Relaxed point defects in Hg2CdSeS2 (Cmc21)

Each is one defect in a periodic cell, named by the atoms that it adds and removes. Nearby atoms may have rearranged, and its site needn't be the most stable one. Unless it was free, the lattice is the bulk crystal's, which may come from another functional.

One S vacancy (Cd8Hg16S15Se8, charge +2), relaxed in r2SCAN+rVV10:
47
Lattice="0 7.2995 -6.891 0 7.2995 6.891 12.642 0 0" pbc="T T T"
S 8.438 4.884 -4.361
Se 12.545 4.929 -4.368
Se 6.263 8.438 -4.431
S 10.493 8.446 -4.39
S 4.253 4.868 -4.339
Cd 6.355 5.975 -3.464
Hg 8.428 9.679 -3.507
Cd 12.129 9.958 -3.362
Hg 2.136 5.522 -3.273
Hg 10.367 6.137 -3.301
Hg 4.659 10.043 -3.229
Se 12.553 2.441 -0.943
S 4.244 2.497 -0.94
S 8.446 2.464 -0.873
S 2.128 6.084 -0.853
Se 6.367 6.079 -0.866
S 8.437 9.732 -0.948
Se 12.628 9.71 -0.855
S 10.539 13.332 -0.917
Se 6.383 13.388 -0.946
S 10.53 6.09 -0.817
S 4.233 9.763 -0.812
S 2.149 13.351 -0.849
Hg 2.153 1.221 -0.628
Cd 6.33 1.294 -0.186
Hg 10.399 1.079 -0.062
Cd 0.007 4.929 -0.109
Cd 6.367 8.583 -0.083
Cd 0.01 12.242 -0.108
Hg 4.206 4.866 0.009
Hg 2.18 8.488 -0.024
Hg 10.399 8.476 0.043
Hg 8.508 12.082 -0.007
Hg 4.27 12.203 0.01
Hg 8.513 4.813 0.083
Se 0.007 4.945 2.517
S 2.118 8.528 2.534
Se 6.411 8.528 2.535
S 8.428 4.81 2.605
S 4.183 4.9 2.555
S 10.501 8.528 2.568
Cd 6.338 6.038 3.309
Hg 4.244 9.72 3.345
Cd 12.615 9.685 3.271
Hg 10.414 6.164 3.428
Hg 2.158 6.152 3.487
Hg 8.525 9.849 3.489

One S vacancy (Cd8Hg16S15Se8, charge -2), relaxed in r2SCAN+rVV10:
47
Lattice="0 7.2995 -6.891 0 7.2995 6.891 12.642 0 0" pbc="T T T"
Hg 1.457 8.194 -5.805
S 8.499 4.808 -4.359
Se 0.321 5.004 -4.385
Se 6.374 8.521 -4.404
S 10.502 8.48 -4.403
S 4.199 4.92 -4.228
Cd 0.119 9.532 -3.787
Cd 6.404 6.008 -3.575
Hg 10.68 6.001 -3.635
Hg 3.914 9.571 -3.481
Hg 8.495 9.767 -3.476
Hg 2.901 7.089 -3.309
Se 0.119 9.688 -1.106
Se 0.07 2.408 -1.045
S 8.396 2.437 -0.973
S 10.514 6.068 -1.002
S 2.113 6.093 -0.923
Se 6.228 6.08 -0.899
S 8.444 9.744 -0.896
Se 6.259 13.355 -0.926
S 10.558 13.391 -0.921
S 4.226 9.83 -0.795
S 2.079 13.563 -0.792
S 3.995 2.254 -0.727
Cd 6.261 1.311 -0.168
Cd 12.628 4.89 -0.221
Hg 10.569 8.483 -0.164
Hg 10.535 1.299 -0.108
Hg 8.446 4.854 -0.088
Cd 6.314 8.608 -0.067
Cd 0.038 12.173 -0.127
Hg 4.035 4.654 -0.035
Hg 8.467 12.194 -0.048
Hg 2.272 8.42 0.088
Hg 3.997 12.179 0.112
S 10.556 8.484 2.436
Se 0.086 4.824 2.463
S 8.458 4.879 2.508
S 4.145 4.695 2.605
S 2.088 8.519 2.605
Se 6.179 8.481 2.587
Cd 12.585 9.813 3.232
Cd 6.277 5.917 3.317
Hg 8.447 9.652 3.324
Hg 10.571 6.082 3.403
Hg 2.214 6.139 3.569
Hg 4.034 9.878 3.672

One S vacancy (Cd8Hg16S15Se8, charge -1, atomic moments summing to 0.7 μB), relaxed in r2SCAN+rVV10:
47
Lattice="0 7.2995 -6.891 0 7.2995 6.891 12.642 0 0" pbc="T T T"
S 8.482 4.796 -4.352
Se 6.332 8.507 -4.378
S 10.563 8.473 -4.387
Se 0.3 5.015 -4.339
S 4.136 4.986 -4.244
Cd 0.143 9.562 -3.762
Cd 6.372 5.981 -3.567
Hg 10.621 5.987 -3.588
Hg 2.4 7.024 -3.592
Hg 3.913 9.449 -3.469
Hg 8.516 9.752 -3.462
S 2.154 6.131 -1.062
Se 0.112 9.712 -1.077
S 8.364 2.418 -0.95
S 10.533 6.078 -0.966
Se 0.025 2.426 -0.929
Se 6.282 6.064 -0.893
S 8.443 9.717 -0.886
S 4.189 9.776 -0.864
Se 6.272 13.352 -0.932
S 10.574 13.361 -0.914
S 2.116 13.55 -0.776
S 3.958 2.309 -0.719
Cd 6.209 1.298 -0.153
Cd 0.05 4.975 -0.215
Hg 10.45 1.221 -0.096
Hg 10.577 8.495 -0.103
Cd 6.293 8.597 -0.071
Cd 0.071 12.197 -0.102
Hg 4.098 4.746 -0.019
Hg 8.498 4.82 -0.042
Hg 8.47 12.163 -0.048
Hg 2.224 8.39 0.09
Hg 4.062 12.134 0.095
Hg 1.73 1.146 0.848
Se 0.133 4.834 2.457
S 8.459 4.873 2.539
S 10.607 8.507 2.497
S 4.135 4.659 2.589
S 2.129 8.5 2.599
Se 6.156 8.505 2.59
Cd 6.248 5.918 3.301
Hg 8.446 9.618 3.333
Cd 0.038 9.777 3.304
Hg 10.594 6.063 3.397
Hg 2.273 6.125 3.595
Hg 4.027 9.947 3.659

One Se vacancy (Cd8Hg16S16Se7, charge +2), relaxed in r2SCAN+rVV10:
47
Lattice="0 7.2995 -6.891 0 7.2995 6.891 12.642 0 0" pbc="T T T"
Se 6.326 8.492 -4.362
S 8.437 4.85 -4.282
Se 12.64 4.835 -4.345
S 4.22 4.851 -4.281
S 2.158 8.474 -4.331
S 10.492 8.486 -4.34
Cd 0.008 9.665 -4.155
Cd 6.33 6.009 -3.515
Hg 2.17 6.082 -3.45
Hg 10.473 6.106 -3.453
Hg 4.2 9.788 -3.502
Hg 8.446 9.794 -3.497
Se 6.325 13.367 -0.956
S 4.238 2.437 -0.886
S 8.408 2.442 -0.892
Se 12.639 2.404 -0.899
S 10.553 6.042 -0.9
S 2.079 6.054 -0.898
Se 6.308 6.134 -0.894
S 4.177 9.806 -0.93
S 8.478 9.799 -0.928
S 2.188 13.372 -0.893
S 10.461 13.363 -0.89
Cd 6.326 8.678 -0.178
Cd 6.326 1.252 -0.1
Hg 2.23 1.187 -0.025
Hg 10.403 1.178 -0.035
Hg 4.18 4.808 -0.024
Hg 8.434 4.814 -0.029
Cd 12.64 4.91 -0.018
Hg 8.408 12.15 0.104
Hg 4.234 12.158 0.106
Cd 0.007 12.796 0.057
Hg 2.654 8.207 0.162
Hg 10.005 8.193 0.162
S 4.222 4.861 2.528
S 8.437 4.862 2.525
Se 6.323 8.513 2.465
Se 12.64 4.931 2.627
S 2.143 8.51 2.579
S 10.517 8.522 2.575
Cd 6.331 6.018 3.301
Cd 0.014 9.623 3.337
Hg 2.247 6.109 3.457
Hg 10.398 6.13 3.462
Hg 4.22 9.761 3.474
Hg 8.427 9.759 3.467

One Se vacancy (Cd8Hg16S16Se7, charge -2), relaxed in r2SCAN+rVV10:
47
Lattice="0 7.2995 -6.891 0 7.2995 6.891 12.642 0 0" pbc="T T T"
S 10.365 8.388 -4.45
Se 6.264 8.483 -4.361
S 8.398 4.8 -4.339
Se 12.594 4.832 -4.253
S 4.158 4.857 -4.307
S 2.082 8.468 -4.238
Cd 12.505 9.51 -3.614
Cd 6.3 5.966 -3.513
Hg 10.398 6.042 -3.3
Hg 4.14 9.77 -3.305
Hg 8.406 9.75 -3.338
Hg 2.123 6.046 -3.223
Hg 11.396 8.938 -1.142
S 8.458 2.412 -0.945
Se 6.341 6.008 -0.867
S 10.647 13.141 -0.932
Se 6.387 13.391 -0.915
Se 12.593 2.384 -0.827
S 4.187 2.512 -0.827
S 10.552 6.2 -0.785
S 4.196 9.62 -0.8
S 8.571 9.582 -0.824
S 2.207 13.399 -0.834
S 2.017 6.371 -0.736
Hg 10.394 0.948 -0.102
Cd 6.319 1.326 -0.116
Cd 0.016 4.954 -0.102
Cd 6.38 8.552 -0.102
Hg 8.618 4.81 0.007
Hg 3.983 5.001 -0.035
Hg 4.264 12.016 -0.015
Hg 8.484 11.962 -0.028
Cd 0.153 12.127 -0.016
Hg 2.175 1.198 0.083
Hg 1.461 9.701 0.076
S 10.594 8.474 2.316
S 2.077 8.453 2.516
Se 0.045 4.747 2.594
S 4.217 4.819 2.561
S 8.463 4.826 2.586
Se 6.275 8.54 2.563
Cd 6.333 6.007 3.304
Hg 8.617 9.625 3.339
Hg 10.552 6.202 3.362
Cd 12.604 9.55 3.411
Hg 2.198 6.136 3.481
Hg 4.012 9.738 3.488

One Se vacancy (Cd8Hg16S16Se7, charge -1, atomic moments summing to 0.6 μB), relaxed in r2SCAN+rVV10:
47
Lattice="0 7.2995 -6.891 0 7.2995 6.891 12.642 0 0" pbc="T T T"
Se 6.252 8.512 -4.367
Se 0.012 4.765 -4.321
S 8.407 4.791 -4.345
S 4.179 4.867 -4.315
S 10.393 8.396 -4.327
S 2.066 8.46 -4.22
Cd 12.511 9.525 -3.593
Cd 6.324 5.991 -3.536
Hg 10.442 5.964 -3.358
Hg 8.369 9.798 -3.367
Hg 4.118 9.789 -3.325
Hg 2.149 6.026 -3.242
S 8.494 2.451 -0.9
Se 6.324 6.048 -0.888
S 10.657 13.186 -0.896
S 2.16 13.329 -0.874
Se 6.404 13.414 -0.916
Se 12.61 2.387 -0.822
S 4.147 2.483 -0.844
S 10.612 6.227 -0.839
Hg 11.307 8.944 -0.842
S 8.577 9.597 -0.843
S 4.118 9.671 -0.797
S 2.02 6.361 -0.748
Cd 6.325 1.366 -0.13
Cd 0.027 4.94 -0.064
Cd 6.338 8.581 -0.1
Hg 1.456 9.295 -0.119
Cd 0.143 12.041 -0.059
Hg 10.429 0.994 -0.006
Hg 8.599 4.903 -0.01
Hg 4.002 4.959 -0.041
Hg 8.507 11.987 -0.033
Hg 4.281 12.083 -0.016
Hg 2.155 1.133 0.09
S 10.578 8.483 2.303
S 2.066 8.493 2.467
Se 0.017 4.76 2.635
S 4.218 4.838 2.553
S 8.476 4.864 2.57
Se 6.294 8.558 2.558
Cd 6.336 6.024 3.303
Hg 2.192 6.156 3.422
Hg 10.53 6.239 3.415
Cd 12.591 9.522 3.427
Hg 8.623 9.63 3.4
Hg 4.037 9.745 3.461

One Hg vacancy (Cd8Hg15S16Se8, charge -2), relaxed in r2SCAN+rVV10:
47
Lattice="0 7.2995 -6.891 0 7.2995 6.891 12.642 0 0" pbc="T T T"
S 2.104 8.512 -4.613
Se 0.045 4.841 -4.366
S 10.533 8.526 -4.362
Se 6.273 8.551 -4.353
S 4.182 4.851 -4.347
S 8.441 4.86 -4.322
Cd 6.297 6.021 -3.587
Cd 0.088 9.617 -3.61
Hg 10.539 6.124 -3.493
Hg 2.182 6.31 -3.464
Hg 3.946 9.736 -3.471
Hg 8.469 9.742 -3.465
S 8.446 2.41 -0.871
S 2.12 6.072 -0.899
Se 6.264 6.071 -0.921
S 10.54 6.071 -0.902
Se 0.03 9.734 -0.942
S 8.464 9.738 -0.882
S 4.211 9.753 -0.9
Se 6.276 13.355 -0.895
S 10.537 13.413 -0.859
Se 0.314 2.283 -0.821
S 4.04 2.265 -0.791
S 2.081 13.637 -0.8
Cd 0.003 4.796 -0.199
Cd 6.257 1.312 -0.134
Hg 10.674 1.333 -0.094
Cd 6.327 8.595 -0.118
Cd 0.083 12.278 -0.146
Hg 4.101 4.626 -0.04
Hg 8.449 4.838 -0.037
Hg 10.528 8.475 0.019
Hg 3.937 12.175 -0.046
Hg 8.477 12.17 -0.01
Hg 2.191 8.446 0.053
Se 0.03 4.866 2.484
S 4.199 4.871 2.547
S 8.443 4.868 2.548
Se 6.274 8.535 2.53
S 2.124 8.5 2.577
S 10.545 8.509 2.583
Cd 6.314 6.012 3.347
Hg 8.457 9.741 3.448
Hg 10.533 6.077 3.472
Cd 0.019 9.659 3.472
Hg 2.183 6.096 3.612
Hg 4.108 9.831 3.629

One Hg vacancy (Cd8Hg15S16Se8, charge -1, atomic moments summing to 0.7 μB), relaxed in r2SCAN+rVV10:
47
Lattice="0 7.2995 -6.891 0 7.2995 6.891 12.642 0 0" pbc="T T T"
S 2.099 8.505 -4.611
S 10.535 8.53 -4.371
Se 0.047 4.841 -4.348
S 4.178 4.856 -4.345
S 8.439 4.858 -4.323
Se 6.271 8.553 -4.349
Cd 6.3 6.02 -3.583
Cd 0.083 9.609 -3.603
Hg 10.528 6.133 -3.502
Hg 2.179 6.307 -3.455
Hg 3.945 9.73 -3.479
Hg 8.47 9.741 -3.473
S 8.45 2.414 -0.876
S 2.123 6.064 -0.895
Se 6.268 6.074 -0.919
S 10.548 6.067 -0.908
Se 0.032 9.728 -0.935
S 8.464 9.736 -0.888
S 4.203 9.756 -0.904
Se 6.279 13.36 -0.891
S 10.529 13.412 -0.863
Se 0.322 2.283 -0.812
S 4.047 2.282 -0.796
S 2.071 13.592 -0.815
Cd 0.003 4.808 -0.175
Cd 6.261 1.322 -0.13
Hg 10.668 1.332 -0.115
Cd 6.327 8.602 -0.118
Cd 0.051 12.27 -0.125
Hg 4.118 4.645 -0.027
Hg 8.454 4.843 -0.04
Hg 2.191 8.445 0.044
Hg 10.522 8.467 0.012
Hg 3.966 12.176 -0.039
Hg 8.473 12.16 -0.011
Se 0.03 4.867 2.502
S 8.441 4.867 2.544
Se 6.274 8.535 2.53
S 4.195 4.866 2.556
S 2.131 8.506 2.568
S 10.551 8.508 2.577
Cd 6.316 6.01 3.35
Hg 8.461 9.738 3.44
Hg 10.516 6.082 3.466
Cd 0.02 9.649 3.478
Hg 2.179 6.117 3.59
Hg 4.122 9.833 3.626

One Cd vacancy (Cd7Hg16S16Se8, charge -2), relaxed in r2SCAN+rVV10:
47
Lattice="0 7.2995 -6.891 0 7.2995 6.891 12.642 0 0" pbc="T T T"
Se 12.639 4.866 -4.368
S 4.18 4.87 -4.334
S 8.465 4.868 -4.341
Se 6.314 8.554 -4.339
S 1.904 8.633 -4.24
S 10.743 8.635 -4.246
Cd 6.324 6.016 -3.586
Hg 2.146 6.269 -3.484
Hg 10.486 6.274 -3.48
Hg 4.022 9.707 -3.475
Hg 8.612 9.691 -3.486
Se 0.006 9.751 -1.286
S 4.175 2.423 -0.867
S 8.463 2.431 -0.871
Se 12.632 2.415 -0.91
S 2.096 6.105 -0.884
Se 6.313 6.052 -0.925
S 10.545 6.101 -0.882
S 4.187 9.707 -0.879
S 8.455 9.704 -0.887
S 2.087 13.412 -0.916
Se 6.318 13.372 -0.886
S 10.555 13.402 -0.926
Cd 6.322 1.305 -0.103
Cd 6.323 8.582 -0.124
Cd 0.001 12.114 -0.133
Hg 4.106 4.837 0.038
Hg 8.521 4.85 0.037
Cd 0.003 4.929 -0.007
Hg 1.958 8.578 -0.03
Hg 10.691 8.58 -0.041
Hg 4.092 12.112 -0.033
Hg 8.543 12.106 -0.042
Hg 10.491 1.131 0.168
Hg 2.124 1.153 0.174
S 2.11 8.483 2.544
Se 6.318 8.525 2.537
S 10.536 8.492 2.537
Se 12.638 4.516 2.595
S 4.192 4.868 2.595
S 8.45 4.861 2.594
Hg 10.679 6.046 3.341
Hg 1.955 6.037 3.359
Cd 6.324 5.997 3.35
Cd 0.006 9.665 3.362
Hg 4.125 9.773 3.465
Hg 8.512 9.768 3.46

One interstitial S atom (Cd8Hg16S17Se8, charge -2), loosely relaxed in r2SCAN+rVV10:
49
Lattice="0 7.2995 -6.891 0 7.2995 6.891 12.642 0 0" pbc="T T T"
Se 12.391 4.9 -4.515
S 8.236 4.651 -4.357
S 4.121 5.022 -4.252
S 2 8.544 -4.262
Se 6.295 8.632 -4.316
S 10.382 7.948 -3.857
Cd 12.371 9.656 -3.696
Cd 6.316 6.122 -3.555
Hg 8.709 9.722 -3.554
Hg 4.07 9.893 -3.554
Hg 1.825 6.065 -3.485
Hg 10.083 5.601 -2.997
Se 0.285 2.392 -1.39
S 8.308 2.359 -1.009
S 4.187 9.684 -0.972
Se 12.597 9.843 -1.01
S 2.047 5.987 -0.927
Se 6.486 6.097 -0.903
S 8.364 9.93 -0.902
S 4.211 2.552 -0.757
Se 6.283 13.356 -0.792
S 2.302 13.46 -0.742
S 10.578 6.053 -0.613
Hg 2.032 8.395 -0.268
Hg 10.35 8.538 -0.283
Cd 0.071 12.386 -0.263
Cd 6.27 1.279 -0.059
Cd 6.35 8.618 -0.144
Hg 10.634 1.108 0.045
Hg 4.254 5.055 0.004
Hg 2.061 1.319 0.123
Cd 0.034 4.645 0.05
Hg 8.646 12.331 0.058
Hg 8.555 4.576 0.188
Hg 4.21 11.908 0.151
S 10.887 3.187 1.249
S 2.394 8.69 2.294
S 10.575 8.528 2.359
Se 6.184 8.513 2.506
S 4.124 4.985 2.565
S 8.346 4.92 2.741
Se 0.347 5.109 2.76
Cd 0.156 9.659 2.896
Hg 10.602 6.052 3.101
Hg 8.492 9.446 3.389
Cd 6.213 6.052 3.471
Hg 2.287 6.634 3.691
Hg 4.227 9.996 3.654
S 10.56 6.226 5.863

One interstitial S atom (Cd8Hg16S17Se8, charge -1, atomic moments summing to 0.7 μB), loosely relaxed in r2SCAN+rVV10:
49
Lattice="0 7.2995 -6.891 0 7.2995 6.891 12.642 0 0" pbc="T T T"
Se 12.574 4.838 -4.487
S 8.243 4.684 -4.369
S 4.151 4.988 -4.292
S 2.026 8.559 -4.335
Se 6.28 8.58 -4.341
S 10.37 8.061 -4.113
Cd 12.478 9.688 -3.665
Hg 1.983 6.15 -3.475
Cd 6.308 6.082 -3.53
Hg 8.571 9.738 -3.494
Hg 4.088 9.826 -3.49
Hg 10.299 5.68 -3.332
Se 0.117 2.3 -1.223
Se 12.608 9.765 -1.018
S 8.429 2.395 -0.895
S 2.053 6.003 -0.92
Se 6.435 6.055 -0.895
S 10.56 6.069 -0.852
S 4.199 9.693 -0.933
S 8.394 9.813 -0.907
S 10.513 13.499 -0.898
S 4.228 2.504 -0.844
S 2.211 13.391 -0.801
Se 6.278 13.385 -0.849
Hg 2.097 8.411 -0.173
Cd 12.64 12.288 -0.249
Cd 6.316 1.302 -0.085
Hg 10.42 8.49 -0.147
Cd 6.332 8.571 -0.137
Hg 2.161 1.236 0.009
Cd 0 4.763 -0.035
Hg 4.213 4.956 -0.014
Hg 8.533 12.206 -0.008
Hg 4.192 12.008 0.073
Hg 10.581 1.213 0.155
Hg 8.607 4.735 0.169
S 10.987 3.433 1.444
S 10.504 8.529 2.43
S 2.289 8.662 2.373
S 4.135 4.908 2.544
Se 6.231 8.517 2.506
S 8.307 4.922 2.72
Se 0.231 5.209 2.735
Cd 0.065 9.594 3.079
Cd 6.197 6.052 3.414
Hg 10.469 6.146 3.386
Hg 8.456 9.597 3.474
Hg 4.22 9.939 3.526
Hg 2.365 6.487 3.606

One interstitial Se atom (Cd8Hg16S16Se9, charge -2), loosely relaxed in r2SCAN+rVV10:
49
Lattice="0 7.2995 -6.891 0 7.2995 6.891 12.642 0 0" pbc="T T T"
Se 0.775 7.543 -5.413
Se 6.047 8.515 -4.443
S 4.076 4.905 -4.273
S 8.359 4.861 -4.338
S 10.358 8.548 -4.245
Cd 6.256 6.037 -3.58
Hg 10.541 6.1 -3.597
Cd 0.066 9.531 -3.531
Hg 1.995 6.173 -3.433
Hg 8.182 9.611 -3.444
Hg 4.413 10.323 -3.057
S 2.455 8.812 -2.934
Se 0.017 2.358 -1.216
S 4.273 2.411 -1.109
S 10.413 6.145 -0.981
S 1.941 6.016 -0.864
Se 6.271 6.115 -0.932
S 8.443 9.707 -0.905
Se 12.447 10.025 -0.894
Se 6.331 13.42 -0.852
S 8.521 2.527 -0.816
S 10.433 13.475 -0.835
S 4.579 10.014 -0.527
Cd 12.441 4.795 -0.368
Hg 2.208 8.743 -0.387
Hg 4.013 4.809 -0.273
Cd 6.417 1.34 -0.168
Hg 10.586 8.517 -0.019
Hg 8.482 12.059 -0.006
Cd 0.059 12.557 -0.015
Hg 2.499 1.337 0.095
Hg 10.679 1.323 0.111
Hg 8.441 4.922 0.086
Cd 6.475 8.525 0.115
Hg 3.959 12.423 0.067
S 1.994 8.339 2.182
Se 12.573 4.687 2.308
S 4.436 4.978 2.313
S 10.252 8.183 2.506
S 8.387 4.771 2.618
Se 12.46 11.798 2.558
Se 6.322 8.655 2.721
Hg 2.173 5.864 3.095
Cd 12.436 9.253 3.091
Hg 3.871 9.704 3.083
Cd 6.417 6.146 3.416
Hg 10.562 5.786 3.598
Hg 8.656 9.856 3.553
S 2.138 6.073 5.594

One interstitial Se atom (Cd8Hg16S16Se9, charge -1, atomic moments summing to 0.7 μB), relaxed in r2SCAN+rVV10:
49
Lattice="0 7.2995 -6.891 0 7.2995 6.891 12.642 0 0" pbc="T T T"
Se 1.004 7.755 -5.382
Se 6.148 8.493 -4.481
S 4.066 4.89 -4.382
Se 12.5 4.679 -4.337
S 8.368 4.859 -4.341
S 10.382 8.561 -4.266
Cd 6.219 6.001 -3.625
Hg 10.444 6.149 -3.516
Hg 8.238 9.712 -3.483
Cd 12.589 9.623 -3.426
Hg 4.22 9.942 -3.299
Hg 1.996 5.7 -3.146
S 2.23 8.471 -2.989
Se 0.054 2.38 -1.245
S 4.403 2.546 -1.197
Se 6.355 6.175 -0.987
S 10.477 6.133 -0.948
S 8.429 9.761 -0.935
Se 6.316 13.376 -0.855
S 8.553 2.495 -0.813
Se 12.476 10.033 -0.775
S 10.502 13.485 -0.799
S 4.368 9.904 -0.7
S 2.018 5.943 -0.642
Cd 12.459 4.751 -0.253
Hg 2.114 8.631 -0.324
Cd 6.422 1.313 -0.227
Hg 4.236 4.879 -0.118
Hg 3.917 12.338 -0.074
Hg 2.618 1.516 -0.005
Hg 8.46 4.898 0.043
Hg 10.497 8.51 -0.038
Cd 6.402 8.621 0.014
Hg 8.525 12.113 -0.007
Cd 0.145 12.619 -0.021
Hg 10.748 1.329 0.107
S 1.994 8.368 2.265
Se 12.5 4.731 2.399
S 4.323 4.852 2.441
S 10.294 8.305 2.505
S 8.388 4.837 2.582
Se 6.333 8.565 2.63
Hg 3.959 9.691 3.031
Hg 2.102 5.899 3.122
Cd 12.463 9.4 3.064
Cd 6.336 6.06 3.418
Hg 10.484 5.955 3.606
Hg 8.555 9.847 3.564
S 2.135 6.222 5.61

One interstitial Hg atom (Cd8Hg17S16Se8, charge +2), relaxed in r2SCAN+rVV10:
49
Lattice="0 7.2995 -6.891 0 7.2995 6.891 12.642 0 0" pbc="T T T"
S 4.286 4.86 -4.409
Se 0.125 4.996 -4.42
Se 6.147 8.419 -4.389
S 2.071 8.582 -4.404
S 10.432 8.53 -4.346
S 8.487 4.763 -4.093
Hg 2.343 6.221 -3.555
Cd 12.551 9.57 -3.56
Hg 8.266 9.663 -3.611
Cd 6.347 5.969 -3.463
Hg 10.587 6.132 -3.514
Hg 4.063 9.777 -3.379
Se 0.056 2.354 -1.065
S 4.252 2.428 -0.986
S 2.23 6.1 -1.016
Se 0.142 9.747 -0.97
S 8.37 9.872 -1.016
Se 6.376 13.391 -1.01
S 10.708 6.241 -0.917
S 4.239 9.755 -0.878
S 2.177 13.437 -0.925
S 8.446 2.463 -0.773
Se 6.334 6.062 -0.844
S 10.497 13.357 -0.477
Cd 0.138 4.864 -0.384
Hg 8.657 4.965 -0.398
Hg 10.469 8.782 -0.267
Cd 6.372 8.593 -0.177
Cd 0.118 12.229 -0.166
Cd 6.303 1.265 -0.108
Hg 4.197 12.157 -0.061
Hg 2.251 1.223 -0.026
Hg 10.575 1.33 0.003
Hg 4.135 4.754 -0.028
Hg 2.276 8.4 -0.006
Hg 8.179 12.045 0.366
Se 0.347 4.722 2.315
S 8.445 4.811 2.392
Hg 11.514 6.68 2.398
S 10.441 8.782 2.388
S 4.244 4.799 2.5
S 2.064 8.513 2.509
Se 6.227 8.477 2.457
Cd 6.322 5.968 3.22
Cd 0 9.817 3.205
Hg 4.071 9.816 3.372
Hg 2.405 6.201 3.478
Hg 8.195 9.625 3.64
Hg 9.574 5.512 4.338

One interstitial Cd atom (Cd9Hg16S16Se8, charge +2), relaxed in r2SCAN+rVV10:
49
Lattice="0 7.2995 -6.891 0 7.2995 6.891 12.642 0 0" pbc="T T T"
S 4.226 4.834 -4.386
Se 0.049 4.906 -4.352
S 2.133 8.516 -4.36
Se 6.256 8.525 -4.435
S 8.432 4.889 -4.307
S 10.506 8.555 -4.338
Cd 6.296 6.034 -3.599
Hg 2.254 6.138 -3.492
Cd 0.072 9.603 -3.465
Hg 10.513 6.005 -3.419
Hg 4.13 9.741 -3.377
Hg 8.307 9.622 -3.292
Se 6.154 6.159 -0.961
Se 6.333 13.399 -0.993
S 4.188 2.376 -0.928
S 10.544 6.05 -0.861
S 2.267 6.181 -0.938
Se 0.007 9.69 -0.872
S 4.225 9.792 -0.864
S 10.504 13.171 -0.908
S 2.085 13.42 -0.92
S 8.514 2.485 -0.838
Se 12.533 2.483 -0.825
S 8.46 9.702 -0.813
Cd 6.358 1.308 -0.179
Hg 8.258 5.003 -0.156
Cd 0.199 5.095 -0.207
Hg 10.406 0.857 -0.089
Cd 0.054 12.189 -0.094
Hg 2.111 1.208 -0.004
Hg 4.107 4.692 0.009
Hg 10.508 8.436 0.036
Hg 2.214 8.541 0.039
Cd 6.309 8.634 -0.047
Hg 4.151 12.203 -0.039
Hg 8.339 12.085 0.053
Cd 10.561 3.572 1.251
S 4.236 4.815 2.54
S 8.547 4.771 2.516
Se 12.629 4.856 2.493
S 2.048 8.538 2.578
Se 6.317 8.497 2.573
S 10.505 8.581 2.579
Cd 6.374 5.965 3.262
Cd 12.605 9.719 3.407
Hg 4.128 9.775 3.418
Hg 2.423 6.243 3.48
Hg 10.501 6.267 3.487
Hg 8.43 9.797 3.472

S in place of one Hg atom (Cd8Hg15S17Se8, charge +2), relaxed in r2SCAN+rVV10:
48
Lattice="0 7.2995 -6.891 0 7.2995 6.891 12.642 0 0" pbc="T T T"
S 1.982 8.607 -4.925
S 4.275 4.843 -4.382
Se 6.356 8.474 -4.419
Se 12.531 4.825 -4.332
S 8.434 4.879 -4.341
S 10.491 8.47 -4.326
Cd 12.539 9.751 -3.688
Cd 6.338 6 -3.483
Hg 2.155 5.595 -3.397
Hg 8.478 9.751 -3.381
Hg 4.615 10.035 -3.364
Hg 10.378 6.13 -3.313
Se 0.003 9.657 -1.057
S 2.171 6.157 -0.953
S 4.173 2.545 -0.864
S 8.452 2.462 -0.916
Se 6.374 6.111 -0.874
S 8.483 9.71 -0.851
S 4.214 9.759 -0.906
S 10.539 13.301 -0.919
Se 6.33 13.41 -0.919
Se 0.018 2.342 -0.772
S 10.578 6.015 -0.816
S 2.038 13.359 -0.79
Cd 6.286 1.34 -0.177
Cd 0.125 5.029 -0.057
Cd 6.334 8.626 -0.085
Cd 12.608 12.104 -0.092
Hg 4.172 12.171 -0.055
S 1.935 1.311 0.002
Hg 4.197 4.917 0.013
Hg 10.515 8.434 0.03
Hg 2.139 8.557 0.004
Hg 8.453 12.103 0.002
Hg 10.142 0.926 0.09
Hg 8.493 4.814 0.072
Se 12.64 4.958 2.546
S 2.205 8.503 2.542
Se 6.37 8.554 2.544
S 8.391 4.828 2.599
S 4.138 4.957 2.566
S 10.598 8.52 2.586
Cd 6.305 6.061 3.333
Hg 10.386 6.139 3.416
Cd 0.101 9.602 3.364
Hg 8.551 9.793 3.405
Hg 4.237 9.76 3.508
Hg 2.113 6.181 3.608

S in place of one Hg atom (Cd8Hg15S17Se8, charge +1, atomic moments summing to 0.7 μB), relaxed in r2SCAN+rVV10:
48
Lattice="0 7.2995 -6.891 0 7.2995 6.891 12.642 0 0" pbc="T T T"
S 1.866 8.626 -4.701
S 4.262 4.877 -4.435
Se 6.301 8.48 -4.441
Se 12.542 4.807 -4.336
S 8.453 4.877 -4.338
S 10.451 8.494 -4.298
Cd 12.475 9.801 -3.597
Cd 6.339 6 -3.526
Hg 2.148 5.714 -3.445
Hg 8.396 9.747 -3.396
Hg 4.449 10.012 -3.444
Hg 10.417 6.142 -3.328
S 2.222 6.142 -0.961
Se 0 9.656 -0.982
S 4.212 9.681 -0.962
S 4.256 2.396 -0.939
S 8.514 2.454 -0.909
Se 6.381 6.077 -0.913
S 8.478 9.705 -0.863
S 10.584 13.272 -0.889
Se 6.364 13.37 -0.944
S 10.567 6.06 -0.818
S 2.137 13.362 -0.819
Se 12.516 2.457 -0.667
Cd 6.366 1.309 -0.209
Hg 4.23 4.723 -0.109
Cd 0.131 5.116 -0.055
Cd 6.338 8.581 -0.135
Cd 0.091 12.139 -0.111
Hg 4.176 12.102 -0.128
Hg 8.474 12.092 0.005
Hg 10.215 0.91 0.101
Hg 8.499 4.817 0.061
Hg 2.15 8.521 0.05
Hg 10.504 8.462 0.076
S 1.741 1.472 0.192
S 4.149 4.957 2.462
Se 12.634 4.987 2.549
Se 6.377 8.528 2.49
S 8.409 4.836 2.592
S 2.205 8.519 2.576
S 10.601 8.541 2.631
Cd 6.294 6.037 3.311
Cd 0.116 9.605 3.439
Hg 8.51 9.787 3.417
Hg 10.396 6.149 3.451
Hg 4.283 9.823 3.47
Hg 2.159 6.152 3.604
